Relaxed surfaces of Er2Rh9B6 (P6/mmm)

Miller indices refer to the conventional cell with roughly a = 5.6 Å, c = 8.5 Å. A slab's termination, or an adsorbate's site, needn't be the most stable one. Unless it was free, the lattice is the bulk crystal's, which may come from another functional.

A (10-10) slab with CO added as an adsorbate (B24CEr8ORh36), relaxed in RPBE with the first 34 atoms held:
70
Lattice="5.6187 8.6018 0 -5.6187 8.6018 0 0 0 23.3898" pbc="T T F"
B -2.809 7.17 6.621
B 2.809 7.17 6.621
B -2.809 10.033 6.621
B 2.809 10.033 6.621
Rh -1.421 2.838 7.205
Rh 1.421 2.838 7.205
Rh -1.421 5.763 7.205
Rh 1.421 5.763 7.205
Rh -4.184 8.602 7.235
Rh -1.435 8.602 7.235
Rh 1.435 8.602 7.235
Rh 4.184 8.602 7.235
Rh -1.421 11.44 7.205
Rh 1.421 11.44 7.205
Rh -1.421 14.365 7.205
Rh 1.421 14.365 7.205
B -2.809 4.301 7.561
B 2.809 4.301 7.561
B 0 1.444 8.005
B 0 4.301 7.966
B 0 7.158 8.005
B 0 10.046 8.005
B 0 12.903 7.966
B 0 15.759 8.005
Rh 0 0 9.634
Rh 0 2.886 9.634
Rh 0 5.716 9.634
Er -2.809 6.833 9.634
Er 2.809 6.833 9.634
Rh 0 8.602 9.634
Er -2.809 10.371 9.634
Er 2.809 10.371 9.634
Rh 0 11.487 9.634
Rh 0 14.318 9.634
B 0.01 1.444 11.29
B 0 4.304 11.282
B 0.001 7.154 11.28
B -0.01 10.046 11.291
B 0 12.905 11.282
B -0.001 15.756 11.28
Rh -1.425 2.901 12.036
Rh 1.433 2.917 12.047
Rh -1.432 5.698 12.035
Rh 1.428 5.705 12.04
Rh -1.433 11.518 12.047
Rh 1.426 11.503 12.036
Rh -1.427 14.307 12.04
Rh 1.432 14.3 12.035
Rh -4.192 8.586 12.057
Rh -1.426 8.586 12.057
Rh 1.409 8.604 12.065
Rh 4.21 8.604 12.066
B -2.809 10.048 13.024
B 2.809 4.305 13.077
B -2.809 7.145 13.125
B 2.81 7.161 13.108
B 2.81 10.036 13.094
B 2.809 12.9 13.069
Er -0.029 1.761 14.143
Er -0.024 6.836 14.136
Er 0.03 10.363 14.144
Er 0.025 15.438 14.136
Rh 2.81 5.715 14.54
Rh 2.81 11.472 14.535
Rh -2.809 5.714 14.553
Rh 2.807 8.601 14.551
Rh -2.811 8.708 14.574
Rh -2.809 11.357 14.584
C -2.81 9.979 16.177
O -2.809 10.052 17.363

A (10-10) slab with CO added as an adsorbate (B24CEr8ORh36), relaxed in RPBE with the first 34 atoms held:
70
Lattice="5.6187 8.6018 0 -5.6187 8.6018 0 0 0 23.3898" pbc="T T F"
B -2.809 7.17 6.621
B 2.809 7.17 6.621
B -2.809 10.033 6.621
B 2.809 10.033 6.621
Rh -1.421 2.838 7.205
Rh 1.421 2.838 7.205
Rh -1.421 5.763 7.205
Rh 1.421 5.763 7.205
Rh -4.184 8.602 7.235
Rh -1.435 8.602 7.235
Rh 1.435 8.602 7.235
Rh 4.184 8.602 7.235
Rh -1.421 11.44 7.205
Rh 1.421 11.44 7.205
Rh -1.421 14.365 7.205
Rh 1.421 14.365 7.205
B -2.809 4.301 7.561
B 2.809 4.301 7.561
B 0 1.444 8.005
B 0 4.301 7.966
B 0 7.158 8.005
B 0 10.046 8.005
B 0 12.903 7.966
B 0 15.759 8.005
Rh 0 0 9.634
Rh 0 2.886 9.634
Rh 0 5.716 9.634
Er -2.809 6.833 9.634
Er 2.809 6.833 9.634
Rh 0 8.602 9.634
Er -2.809 10.371 9.634
Er 2.809 10.371 9.634
Rh 0 11.487 9.634
Rh 0 14.318 9.634
B 0.004 1.443 11.286
B -0.001 4.301 11.278
B -0.006 7.159 11.286
B -0.006 10.045 11.286
B -0.001 12.903 11.278
B 0.004 15.76 11.286
Rh -1.428 2.901 12.036
Rh 1.428 2.903 12.032
Rh -1.431 5.698 12.031
Rh 1.425 5.702 12.036
Rh -1.431 11.506 12.031
Rh 1.425 11.501 12.036
Rh -1.428 14.303 12.036
Rh 1.428 14.3 12.032
Rh -4.187 8.602 12.084
Rh -1.434 8.602 12.078
Rh 1.405 8.602 12.068
Rh 4.211 8.602 12.06
B 2.808 4.311 13.074
B -2.811 7.12 13.069
B 2.808 7.168 13.094
B 2.808 10.035 13.094
B -2.811 10.083 13.069
B 2.808 12.893 13.074
Er 0.007 1.764 14.14
Er -0.017 6.836 14.14
Er -0.017 10.368 14.14
Er 0.007 15.439 14.14
Rh -2.812 5.721 14.538
Rh 2.805 5.739 14.538
Rh 2.832 8.602 14.548
Rh -2.812 11.483 14.538
Rh 2.805 11.464 14.538
Rh -2.794 8.602 14.607
C -2.803 8.602 16.489
O -2.808 8.602 17.659

A (10-10) slab with B6Rh6 beyond the crystal's formula (B18Er4Rh24), relaxed in r2SCAN:
46
Lattice="5.5467 0 0 0 8.5213 0 0 0 26.4885" pbc="T T F"
B 2.773 1.418 7.841
B 2.773 7.103 7.841
Rh 1.419 0 8.483
Rh 4.127 0 8.483
Rh 1.407 2.809 8.453
Rh 4.14 2.809 8.453
Rh 1.407 5.713 8.453
Rh 4.14 5.713 8.453
B 2.773 4.261 8.835
B 0 1.429 9.234
B 0 4.261 9.177
B 0 7.093 9.234
Rh 0 2.865 10.842
Rh 0 5.656 10.842
Rh 0 0 10.852
Er 2.773 1.737 10.855
Er 2.773 6.784 10.855
B 0 1.433 12.443
B 0 4.261 12.438
B 0 7.088 12.443
Rh 1.387 0 13.244
Rh 4.16 0 13.244
Rh 1.387 2.859 13.244
Rh 4.16 2.859 13.244
Rh 1.387 5.662 13.244
Rh 4.16 5.662 13.244
B 2.773 1.433 14.046
B 2.773 7.088 14.046
B 2.773 4.261 14.05
Rh 2.773 0 15.636
Er 0 1.737 15.634
Rh 2.773 2.865 15.646
Rh 2.773 5.656 15.646
Er 0 6.784 15.634
B 2.773 1.429 17.255
B 2.773 4.261 17.312
B 2.773 7.093 17.255
B 0 4.261 17.654
Rh 1.354 0 18.005
Rh 4.193 0 18.005
Rh 1.367 2.809 18.035
Rh 4.18 2.809 18.035
Rh 1.367 5.713 18.035
Rh 4.18 5.713 18.035
B 0 1.418 18.648
B 0 7.103 18.648

A (10-10) slab with B10Rh12 beyond the crystal's formula (B34Er8Rh48), relaxed in r2SCAN:
90
Lattice="8.5213 0 0 0 11.0935 0 0 0 26.4885" pbc="T T F"
B 1.455 2.723 7.934
B 7.067 2.723 7.934
B 1.454 8.37 7.943
B 7.068 8.37 7.943
Rh 2.819 1.377 8.419
Rh 5.702 1.377 8.419
Rh 2.819 9.717 8.421
Rh 5.703 9.717 8.421
Rh 0 1.386 8.497
Rh 0 4.102 8.5
Rh 2.832 4.137 8.513
Rh 5.689 4.137 8.513
Rh 0 6.99 8.511
Rh 2.833 6.956 8.516
Rh 5.688 6.956 8.516
Rh 0 9.705 8.511
B 4.261 2.684 8.873
B 4.261 8.411 8.872
B 1.411 5.544 9.227
B 4.261 5.544 9.217
B 7.11 5.544 9.227
B 1.511 0.003 9.258
B 7.011 0.003 9.258
Rh 0 0.013 10.836
Rh 2.867 0.003 10.869
Rh 5.654 0.003 10.869
Er 1.742 2.752 10.851
Er 6.779 2.752 10.851
Rh 0 5.534 10.863
Rh 2.855 5.544 10.873
Rh 5.666 5.544 10.873
Er 1.744 8.342 10.852
Er 6.777 8.342 10.852
B 1.449 0.015 12.382
B 4.261 0.004 12.433
B 7.072 0.015 12.382
B 4.261 5.543 12.449
B 1.423 5.531 12.458
B 7.099 5.531 12.458
Rh 0 1.387 13.244
Rh 2.863 1.387 13.244
Rh 5.658 1.387 13.244
Rh 2.859 4.154 13.245
Rh 5.662 4.154 13.245
Rh 0 6.933 13.244
Rh 2.854 6.933 13.244
Rh 5.667 6.933 13.244
Rh 0 9.719 13.225
Rh 2.859 9.713 13.244
Rh 5.662 9.713 13.244
Rh 0 4.148 13.263
B 1.423 8.336 14.03
B 4.261 8.324 14.04
B 7.099 8.336 14.03
B 1.449 2.758 14.107
B 4.261 2.769 14.056
B 7.072 2.758 14.107
Er 1.742 0.022 15.638
Er 6.779 0.022 15.638
Rh 2.867 2.771 15.62
Rh 5.654 2.771 15.62
Er 1.744 5.524 15.636
Er 6.777 5.524 15.636
Rh 0 8.333 15.625
Rh 2.855 8.323 15.615
Rh 5.666 8.323 15.615
Rh 0 2.761 15.653
B 1.511 2.771 17.231
B 7.011 2.771 17.231
B 1.411 8.323 17.261
B 4.261 8.323 17.271
B 7.11 8.323 17.261
B 4.261 0.089 17.616
B 4.261 5.456 17.617
Rh 0 1.387 17.991
Rh 0 4.162 17.977
Rh 0 6.877 17.978
Rh 2.833 6.911 17.972
Rh 5.688 6.911 17.972
Rh 2.832 9.73 17.976
Rh 5.689 9.73 17.976
Rh 0 9.765 17.988
Rh 2.819 1.396 18.069
Rh 5.702 1.396 18.069
Rh 2.819 4.15 18.068
Rh 5.703 4.15 18.068
B 1.454 5.497 18.545
B 7.068 5.497 18.545
B 1.455 0.05 18.554
B 7.067 0.05 18.554

A (10-10) slab with B6Rh3 beyond the crystal's formula (B36Er10Rh48), relaxed in r2SCAN:
94
Lattice="8.5213 0 0 0 11.0935 0 0 0 29.6909" pbc="T T F"
Er 7.236 11.089 8.104
B 1.41 2.794 9.338
B 7.1 2.791 9.348
B 1.408 8.297 9.347
B 7.103 8.299 9.355
Rh 5.724 1.375 9.948
Rh 0.023 1.381 9.952
Rh 2.791 1.395 9.975
Rh 2.789 4.132 10.048
Rh 0.024 9.713 9.959
Rh 2.792 9.696 9.979
Rh 5.725 9.716 9.953
Rh 5.699 4.108 10.079
Rh 8.505 4.103 10.127
Rh 2.789 6.959 10.052
Rh 5.701 6.983 10.083
Rh 8.506 6.989 10.139
B 4.227 2.747 10.37
B 4.227 8.344 10.373
B 1.444 0.002 10.834
B 1.418 5.542 10.847
B 4.255 5.545 10.754
B 4.25 11.092 10.764
B 7.072 0.002 10.86
B 7.084 5.542 10.855
Rh 2.865 0.006 12.417
Rh 5.646 0.006 12.417
Rh 8.513 0.013 12.423
Rh 2.868 5.54 12.444
Er 1.766 2.789 12.459
Er 6.789 2.801 12.481
Rh 0.003 5.53 12.479
Rh 5.65 5.54 12.452
Er 1.767 8.304 12.455
Er 6.793 8.291 12.478
B 1.431 0.005 14.026
B 4.259 0.008 14.03
B 7.089 0.005 14.031
B 4.258 5.539 14.043
B 1.437 5.542 14.05
B 7.083 5.542 14.052
Rh 0 1.387 14.845
Rh 2.858 1.387 14.846
Rh 5.663 1.386 14.845
Rh 0 6.933 14.845
Rh 2.863 6.934 14.842
Rh 5.658 6.933 14.848
Rh 0.003 9.709 14.819
Rh 2.862 9.711 14.829
Rh 5.661 9.711 14.832
Rh 2.86 4.156 14.859
Rh 5.659 4.156 14.862
Rh 8.518 4.158 14.871
B 1.439 8.325 15.639
B 4.263 8.327 15.648
B 7.084 8.325 15.641
B 1.433 2.769 15.66
B 4.262 2.766 15.661
B 7.09 2.768 15.665
Er 1.728 5.576 17.212
Er 6.754 5.563 17.236
Rh 2.871 8.326 17.239
Rh 5.653 8.327 17.247
Rh 8.518 8.337 17.212
Er 1.732 11.066 17.21
Er 6.755 11.078 17.232
Rh 0.008 2.761 17.268
Rh 2.875 2.767 17.274
Rh 5.657 2.767 17.274
B 1.449 2.771 18.831
B 1.437 8.325 18.836
B 7.103 8.324 18.844
B 4.271 2.775 18.927
B 7.077 2.772 18.857
B 4.267 8.322 18.936
B 4.294 0.027 19.321
B 4.294 5.523 19.318
Rh 0.016 6.878 19.551
Rh 2.821 6.884 19.608
Rh 5.733 6.908 19.639
Rh 5.733 9.735 19.643
Rh 0.016 9.764 19.564
Rh 2.822 9.759 19.612
Rh 2.797 1.398 19.743
Rh 5.73 1.378 19.716
Rh 8.498 1.393 19.739
Rh 2.796 4.151 19.738
Rh 5.729 4.171 19.712
Rh 8.497 4.154 19.732
B 1.418 5.568 20.336
B 7.113 5.57 20.344
B 1.421 11.076 20.343
B 7.111 11.072 20.353
Er 1.285 2.778 21.587

A (10-10) slab with B10Rh12 beyond the crystal's formula (B34Er8Rh48), relaxed in r2SCAN:
90
Lattice="8.5213 0 0 0 11.0935 0 0 0 26.4885" pbc="T T F"
B 7.197 2.769 7.801
B 1.425 8.322 7.927
B 7.094 8.322 7.929
Rh 5.73 1.415 8.407
Rh 5.729 4.126 8.406
Rh 2.815 1.389 8.471
Rh 2.818 4.153 8.469
Rh 2.817 6.946 8.487
Rh 5.704 6.935 8.477
Rh 0.002 6.959 8.488
Rh 0.001 9.683 8.509
Rh 2.817 9.693 8.493
Rh 5.704 9.702 8.482
Rh 8.509 1.44 8.637
Rh 8.51 4.105 8.616
B 4.251 2.769 8.716
B 4.268 8.319 8.823
B 4.234 0.097 9.148
B 4.237 5.451 9.134
B 1.42 0.048 9.234
B 7.121 0.07 9.227
B 1.421 5.497 9.217
B 7.123 5.474 9.21
Rh 5.659 0.013 10.832
Er 1.757 2.775 10.826
Er 6.797 2.773 10.823
Rh 5.658 5.534 10.828
Rh 2.859 0.003 10.865
Rh 2.862 5.544 10.861
Rh 0.007 5.602 10.869
Er 1.735 8.319 10.867
Er 6.787 8.32 10.862
Rh 0.006 11.038 10.897
B 4.264 0.007 12.429
B 4.265 5.54 12.421
B 7.084 5.55 12.422
B 1.437 5.555 12.436
B 7.085 11.091 12.442
B 1.431 11.086 12.457
Rh 0 1.387 13.244
Rh 5.665 1.389 13.233
Rh 0.002 4.167 13.212
Rh 5.663 4.16 13.239
Rh 0 6.933 13.244
Rh 5.656 6.933 13.236
Rh 2.858 9.707 13.249
Rh 5.658 9.704 13.229
Rh 2.856 1.384 13.255
Rh 2.863 4.163 13.259
Rh 2.866 6.933 13.253
Rh 8.519 9.699 13.276
B 1.436 2.776 14.046
B 7.09 2.781 14.031
B 4.257 2.767 14.059
B 1.438 8.317 14.066
B 4.256 8.327 14.068
B 7.084 8.312 14.052
Rh 5.662 2.77 15.624
Rh 8.515 2.829 15.592
Er 1.734 5.547 15.627
Er 6.786 5.548 15.622
Rh 5.659 8.323 15.628
Rh 8.514 8.265 15.619
Er 1.724 0 15.666
Rh 2.862 2.761 15.656
Rh 2.863 8.333 15.66
Er 6.765 11.092 15.663
B 1.4 2.703 17.262
B 4.287 2.676 17.34
B 7.101 2.725 17.254
B 1.398 8.392 17.278
B 7.1 8.37 17.271
B 4.285 8.416 17.355
B 4.254 5.548 17.665
B 4.27 0.005 17.773
Rh 0.012 1.333 17.851
Rh 0.011 9.762 17.872
Rh 5.706 1.384 18.017
Rh -0.001 4.184 17.98
Rh 2.818 4.165 18.006
Rh 5.704 4.174 17.996
Rh 2.817 6.932 18.012
Rh 5.704 6.921 18.001
Rh 8.52 6.908 18
Rh 5.704 9.713 18.02
Rh 2.791 1.358 18.081
Rh 2.792 9.741 18.083
B 1.427 5.545 18.559
B 7.096 5.544 18.562
B 1.324 0.005 18.688

A (10-10) slab with B6Er2Rh5 beyond the crystal's formula (B36Er12Rh50), relaxed in r2SCAN:
98
Lattice="5.5467 0 0 0 17.0425 0 0 0 29.6909" pbc="T T F"
Rh 2.773 0 7.631
Er 0 1.609 8.022
Er 0 15.433 8.022
B 2.773 1.461 9.002
B 2.773 15.581 9.002
B 2.773 7.117 9.406
B 2.773 9.925 9.406
Rh 1.388 0 10.04
Rh 4.159 0 10.04
Rh 1.419 2.819 10.028
Rh 4.128 2.819 10.028
Rh 1.403 5.726 10.025
Rh 4.144 5.726 10.025
Rh 1.403 11.317 10.025
Rh 4.144 11.317 10.025
Rh 1.419 14.224 10.028
Rh 4.128 14.224 10.028
Rh 1.416 8.521 10.079
Rh 4.131 8.521 10.079
B 2.773 4.308 10.405
B 2.773 12.735 10.405
B 0 4.25 10.766
B 0 7.097 10.835
B 0 9.946 10.835
B 0 12.793 10.766
B 0 1.42 10.851
B 0 15.622 10.851
Rh 0 2.871 12.434
Rh 0 5.654 12.429
Er 2.773 6.783 12.448
Er 2.773 10.259 12.448
Rh 0 11.388 12.429
Rh 0 14.172 12.434
Rh 0 0 12.45
Er 2.773 1.727 12.533
Rh 0 8.521 12.454
Er 2.773 15.315 12.533
B 0 1.436 14.038
B 0 4.271 14.034
B 0 7.088 14.039
B 0 9.955 14.039
B 0 12.772 14.034
B 0 15.607 14.038
Rh 1.387 0 14.845
Rh 4.16 0 14.845
Rh 1.387 2.873 14.845
Rh 4.16 2.873 14.845
Rh 1.387 5.668 14.845
Rh 4.16 5.668 14.845
Rh 1.387 8.521 14.845
Rh 4.16 8.521 14.845
Rh 1.387 11.375 14.845
Rh 4.16 11.375 14.845
Rh 1.387 14.17 14.845
Rh 4.16 14.17 14.845
B 2.773 1.436 15.653
B 2.773 4.271 15.657
B 2.773 7.088 15.652
B 2.773 9.955 15.652
B 2.773 12.772 15.657
B 2.773 15.607 15.653
Rh 2.773 0 17.241
Er 0 1.727 17.158
Er 0 6.783 17.242
Rh 2.773 8.521 17.237
Er 0 10.259 17.242
Er 0 15.315 17.158
Rh 2.773 2.871 17.257
Rh 2.773 5.654 17.261
Rh 2.773 11.388 17.261
Rh 2.773 14.172 17.257
B 2.773 1.42 18.84
B 2.773 15.622 18.84
B 2.773 4.25 18.925
B 2.773 7.097 18.856
B 2.773 9.946 18.856
B 2.773 12.793 18.925
B 0 4.308 19.286
B 0 12.735 19.286
Rh 1.357 8.521 19.612
Rh 4.19 8.521 19.612
Rh 1.386 0 19.651
Rh 4.161 0 19.651
Rh 1.354 2.819 19.663
Rh 4.192 2.819 19.663
Rh 1.37 5.726 19.666
Rh 4.177 5.726 19.666
Rh 1.37 11.317 19.666
Rh 4.177 11.317 19.666
Rh 1.354 14.224 19.663
Rh 4.192 14.224 19.663
B 0 7.117 20.285
B 0 9.925 20.285
B 0 1.461 20.689
B 0 15.581 20.689
Er 2.773 1.609 21.669
Er 2.773 15.433 21.669
Rh 0 0 22.06

A (10-10) slab with B8Rh12 beyond the crystal's formula (B32Er8Rh48), relaxed in r2SCAN:
88
Lattice="8.5213 0 0 0 11.0935 0 0 0 26.4885" pbc="T T F"
B 1.432 8.316 7.998
B 7.089 8.316 7.998
Rh 2.804 1.401 8.433
Rh 5.718 1.401 8.433
Rh 2.806 4.143 8.448
Rh 5.715 4.143 8.448
Rh 0 6.945 8.525
Rh 2.821 6.928 8.514
Rh 5.7 6.928 8.514
Rh 0 9.689 8.525
Rh 2.82 9.708 8.502
Rh 5.701 9.708 8.502
Rh 0 1.497 8.662
B 4.261 2.768 8.706
Rh 0 4.047 8.669
B 4.261 8.321 8.804
B 4.261 0.172 9.115
B 4.261 5.375 9.128
B 1.384 0.116 9.202
B 7.137 0.116 9.202
B 1.384 5.427 9.212
B 7.137 5.427 9.212
Rh 2.854 0.016 10.841
Rh 5.667 0.016 10.841
Er 1.75 2.773 10.831
Er 6.771 2.773 10.831
Rh 2.856 5.53 10.859
Rh 5.665 5.53 10.859
Rh 0 5.566 10.896
Er 1.735 8.318 10.87
Er 6.786 8.318 10.87
Rh 0 11.073 10.89
B 1.436 0.007 12.437
B 4.261 0.017 12.403
B 7.085 0.007 12.437
B 1.44 5.54 12.443
B 4.261 5.53 12.419
B 7.081 5.54 12.443
Rh 0 1.387 13.244
Rh 2.861 1.387 13.244
Rh 5.66 1.387 13.244
Rh 0 6.933 13.244
Rh 2.868 6.933 13.244
Rh 5.653 6.933 13.244
Rh 0 9.69 13.226
Rh 2.865 9.705 13.215
Rh 5.657 9.705 13.215
Rh 0 4.176 13.262
Rh 2.865 4.162 13.274
Rh 5.657 4.162 13.274
B 1.44 8.327 14.046
B 7.081 8.327 14.046
B 1.436 2.766 14.052
B 4.261 2.757 14.086
B 7.085 2.766 14.052
B 4.261 8.337 14.069
Rh 0 2.794 15.598
Rh 2.854 2.757 15.648
Rh 5.667 2.757 15.648
Er 1.735 5.549 15.619
Er 6.786 5.549 15.619
Rh 0 8.3 15.592
Rh 2.856 8.337 15.629
Rh 5.665 8.337 15.629
Er 1.75 0.001 15.658
Er 6.771 0.001 15.658
B 1.384 2.657 17.287
B 7.137 2.657 17.287
B 1.384 8.439 17.276
B 7.137 8.439 17.276
B 4.261 2.602 17.374
B 4.261 8.492 17.361
B 4.261 5.546 17.684
B 4.261 0.006 17.783
Rh 0 1.276 17.826
Rh 0 9.82 17.82
Rh 0 4.178 17.964
Rh 2.82 4.159 17.986
Rh 5.701 4.159 17.986
Rh 0 6.922 17.964
Rh 2.821 6.939 17.975
Rh 5.7 6.939 17.975
Rh 2.806 9.724 18.041
Rh 5.715 9.724 18.041
Rh 2.804 1.372 18.055
Rh 5.718 1.372 18.055
B 1.432 5.55 18.49
B 7.089 5.55 18.49

A (10-10) slab with B8Rh12 beyond the crystal's formula (B32Er8Rh48), relaxed in r2SCAN:
88
Lattice="5.5467 0 0 0 17.0425 0 0 0 26.4885" pbc="T T F"
B 2.773 1.306 7.88
B 2.773 7.215 7.88
Rh 1.404 2.797 8.407
Rh 4.142 2.797 8.407
Rh 1.404 5.724 8.407
Rh 4.142 5.724 8.407
B 0 12.782 8.38
Rh 1.406 11.342 8.522
Rh 4.14 11.342 8.522
Rh 1.406 14.222 8.522
Rh 4.14 14.222 8.522
Rh 1.424 8.54 8.618
Rh 4.122 8.54 8.618
Rh 1.424 17.023 8.618
Rh 4.122 17.023 8.618
B 2.773 4.261 8.658
B 2.773 12.782 8.973
B 0 4.261 9.103
B 0 1.348 9.165
B 0 7.173 9.165
B 0 9.994 9.263
B 0 15.57 9.263
Er 2.773 1.726 10.794
Rh 0 2.859 10.788
Rh 0 5.663 10.788
Er 2.773 6.795 10.794
Rh 0 8.527 10.9
Er 2.773 10.249 10.922
Rh 0 11.386 10.918
Rh 0 14.177 10.918
Er 2.773 15.315 10.922
Rh 0 17.037 10.9
B 0 1.433 12.416
B 0 4.261 12.357
B 0 7.088 12.416
B 0 9.976 12.425
B 0 15.588 12.425
B 0 12.782 12.472
Rh 1.387 0 13.244
Rh 4.16 0 13.244
Rh 1.387 2.866 13.19
Rh 4.16 2.866 13.19
Rh 1.387 5.656 13.19
Rh 4.16 5.656 13.19
Rh 1.387 8.521 13.244
Rh 4.16 8.521 13.244
Rh 1.387 11.387 13.298
Rh 4.16 11.387 13.298
Rh 1.387 14.177 13.298
Rh 4.16 14.177 13.298
B 2.773 4.261 14.017
B 2.773 1.455 14.063
B 2.773 7.067 14.063
B 2.773 9.954 14.073
B 2.773 12.782 14.131
B 2.773 15.609 14.073
Rh 2.773 0.006 15.588
Er 0 1.728 15.567
Rh 2.773 2.865 15.571
Rh 2.773 5.656 15.571
Er 0 6.793 15.567
Rh 2.773 8.515 15.588
Er 0 10.247 15.695
Rh 2.773 11.38 15.701
Rh 2.773 14.184 15.701
Er 0 15.317 15.695
B 2.773 1.473 17.226
B 2.773 7.048 17.226
B 2.773 9.869 17.323
B 2.773 15.695 17.323
B 2.773 12.782 17.385
B 0 4.261 17.516
B 0 12.782 17.83
Rh 1.349 0.019 17.871
Rh 4.198 0.019 17.871
Rh 1.349 8.502 17.871
Rh 4.198 8.502 17.871
Rh 1.367 2.821 17.967
Rh 4.18 2.821 17.967
Rh 1.367 5.701 17.967
Rh 4.18 5.701 17.967
B 2.773 4.261 18.108
Rh 1.369 11.318 18.081
Rh 4.178 11.318 18.081
Rh 1.369 14.245 18.081
Rh 4.178 14.245 18.081
B 0 9.828 18.608
B 0 15.736 18.608

A (10-10) slab with B4Er6Rh11 beyond the crystal's formula (B22Er12Rh38), relaxed in r2SCAN:
72
Lattice="8.5213 0 0 0 11.0935 0 0 0 24.8872" pbc="T T F"
Rh 0 2.773 7.622
Rh 0 8.32 7.663
Rh 2.85 8.32 7.66
Rh 5.671 8.32 7.66
Er 1.705 5.67 8.088
Er 6.816 5.67 8.088
Er 1.705 10.97 8.088
Er 6.816 10.97 8.088
B 1.506 2.773 8.961
B 7.015 2.773 8.961
B 1.421 8.32 9.123
B 4.261 8.32 9.129
B 7.1 8.32 9.123
Rh 0 1.404 9.995
Rh 2.83 1.453 10.025
Rh 5.691 1.453 10.025
Rh 0 4.143 9.995
Rh 2.83 4.094 10.025
Rh 5.691 4.094 10.025
Rh 0 6.938 10.12
Rh 2.886 6.95 10.126
Rh 5.636 6.95 10.126
Rh 0 9.702 10.12
Rh 2.886 9.69 10.126
Rh 5.636 9.69 10.126
B 1.452 0.103 10.839
B 4.261 0.094 10.766
B 7.069 0.103 10.839
B 1.452 5.443 10.839
B 7.069 5.443 10.839
B 4.261 5.453 10.766
Rh 2.88 0.024 12.444
Rh 5.641 0.024 12.444
Rh 0 0.071 12.444
Er 1.757 2.773 12.444
Er 6.764 2.773 12.444
Rh 0 5.475 12.444
Rh 2.88 5.523 12.444
Rh 5.641 5.523 12.444
Er 1.751 8.32 12.444
Er 6.771 8.32 12.444
B 1.452 0.103 14.048
B 7.069 0.103 14.048
B 1.452 5.443 14.048
B 7.069 5.443 14.048
B 4.261 0.094 14.121
B 4.261 5.453 14.121
Rh 0 6.938 14.767
Rh 2.886 6.95 14.761
Rh 5.636 6.95 14.761
Rh 0 9.702 14.767
Rh 2.886 9.69 14.761
Rh 5.636 9.69 14.761
Rh 0 1.404 14.893
Rh 2.83 1.453 14.862
Rh 5.691 1.453 14.862
Rh 0 4.143 14.893
Rh 2.83 4.094 14.862
Rh 5.691 4.094 14.862
B 1.421 8.32 15.764
B 4.261 8.32 15.758
B 7.1 8.32 15.764
B 1.506 2.773 15.927
B 7.015 2.773 15.927
Er 1.705 5.67 16.8
Er 6.816 5.67 16.8
Er 1.705 10.97 16.8
Er 6.816 10.97 16.8
Rh 0 8.32 17.224
Rh 2.85 8.32 17.227
Rh 5.671 8.32 17.227
Rh 0 2.773 17.266

A (10-10) slab with Er2Rh3 beyond the crystal's formula (B12Er6Rh21), relaxed in r2SCAN:
39
Lattice="5.5467 0 0 0 8.5213 0 0 0 24.8872" pbc="T T F"
Rh 2.773 0 7.589
Rh 2.773 2.849 7.611
Rh 2.773 5.672 7.611
Er 0 1.754 8.013
Er 0 6.768 8.013
B 2.773 1.419 9.026
B 2.773 7.103 9.026
B 2.773 4.261 9.066
Rh 1.402 0 10.054
Rh 4.145 0 10.054
Rh 1.415 2.874 10.085
Rh 4.132 2.874 10.085
Rh 1.415 5.647 10.085
Rh 4.132 5.647 10.085
B 0 1.426 10.827
B 0 4.261 10.818
B 0 7.095 10.827
Rh 0 0 12.444
Er 2.773 1.742 12.444
Rh 0 2.858 12.444
Rh 0 5.664 12.444
Er 2.773 6.779 12.444
B 0 1.426 14.06
B 0 4.261 14.069
B 0 7.095 14.06
Rh 1.402 0 14.833
Rh 4.145 0 14.833
Rh 1.415 2.874 14.802
Rh 4.132 2.874 14.802
Rh 1.415 5.647 14.802
Rh 4.132 5.647 14.802
B 2.773 4.261 15.821
B 2.773 1.419 15.861
B 2.773 7.103 15.861
Er 0 1.754 16.874
Er 0 6.768 16.874
Rh 2.773 0 17.299
Rh 2.773 2.849 17.276
Rh 2.773 5.672 17.276

A (10-10) slab with Er4Rh4 beyond the crystal's formula (B24Er12Rh40), relaxed in r2SCAN:
76
Lattice="8.5213 0 0 0 11.0935 0 0 0 24.8872" pbc="T T F"
Rh 2.913 2.773 7.647
Rh 8.461 2.773 7.62
Rh 0.001 8.32 7.605
Rh 2.849 8.32 7.606
Rh 5.666 8.32 7.613
Er 1.781 5.576 8.011
Er 6.848 5.67 8.047
Er 6.848 10.97 8.047
Er 1.781 11.065 8.011
B 1.421 2.773 8.971
B 7.057 2.773 9.018
B 1.433 8.32 9.036
B 7.099 8.32 9.041
B 4.278 2.773 9.101
B 4.249 8.32 9.07
Rh 5.662 1.428 9.98
Rh 8.518 1.397 10.04
Rh 5.662 4.119 9.98
Rh 8.518 4.149 10.04
Rh 2.888 1.411 10.079
Rh 2.888 4.136 10.079
Rh 0.009 6.951 10.073
Rh 2.873 6.959 10.096
Rh 5.64 6.955 10.085
Rh 0.009 9.689 10.073
Rh 2.873 9.681 10.096
Rh 5.64 9.685 10.085
B 1.429 0.021 10.833
B 4.259 0.01 10.818
B 7.098 0.005 10.83
B 1.429 5.526 10.833
B 4.259 5.537 10.818
B 7.098 5.542 10.83
Rh 0 0.018 12.444
Rh 5.661 0.013 12.427
Er 6.771 2.773 12.43
Rh 0 5.529 12.444
Rh 5.661 5.534 12.427
Er 6.772 8.32 12.436
Rh 2.86 0.013 12.461
Er 1.75 2.773 12.457
Rh 2.86 5.534 12.461
Er 1.749 8.32 12.451
B 1.423 0.005 14.057
B 4.262 0.01 14.069
B 7.092 0.021 14.054
B 1.423 5.542 14.057
B 4.262 5.537 14.069
B 7.092 5.526 14.054
Rh 0.003 1.397 14.847
Rh 5.634 1.411 14.808
Rh 0.003 4.149 14.847
Rh 5.634 4.136 14.808
Rh 2.882 6.955 14.802
Rh 5.648 6.959 14.791
Rh 8.512 6.951 14.814
Rh 2.882 9.685 14.802
Rh 5.648 9.681 14.791
Rh 8.512 9.689 14.814
Rh 2.86 1.428 14.908
Rh 2.86 4.119 14.908
B 4.243 2.773 15.786
B 1.423 8.32 15.846
B 4.272 8.32 15.817
B 1.465 2.773 15.869
B 7.1 2.773 15.916
B 7.088 8.32 15.851
Er 1.673 5.67 16.84
Er 1.673 10.97 16.84
Er 6.74 5.576 16.876
Er 6.74 11.065 16.876
Rh 5.608 2.773 17.24
Rh 0.06 2.773 17.268
Rh -0.001 8.32 17.282
Rh 2.855 8.32 17.274
Rh 5.672 8.32 17.281
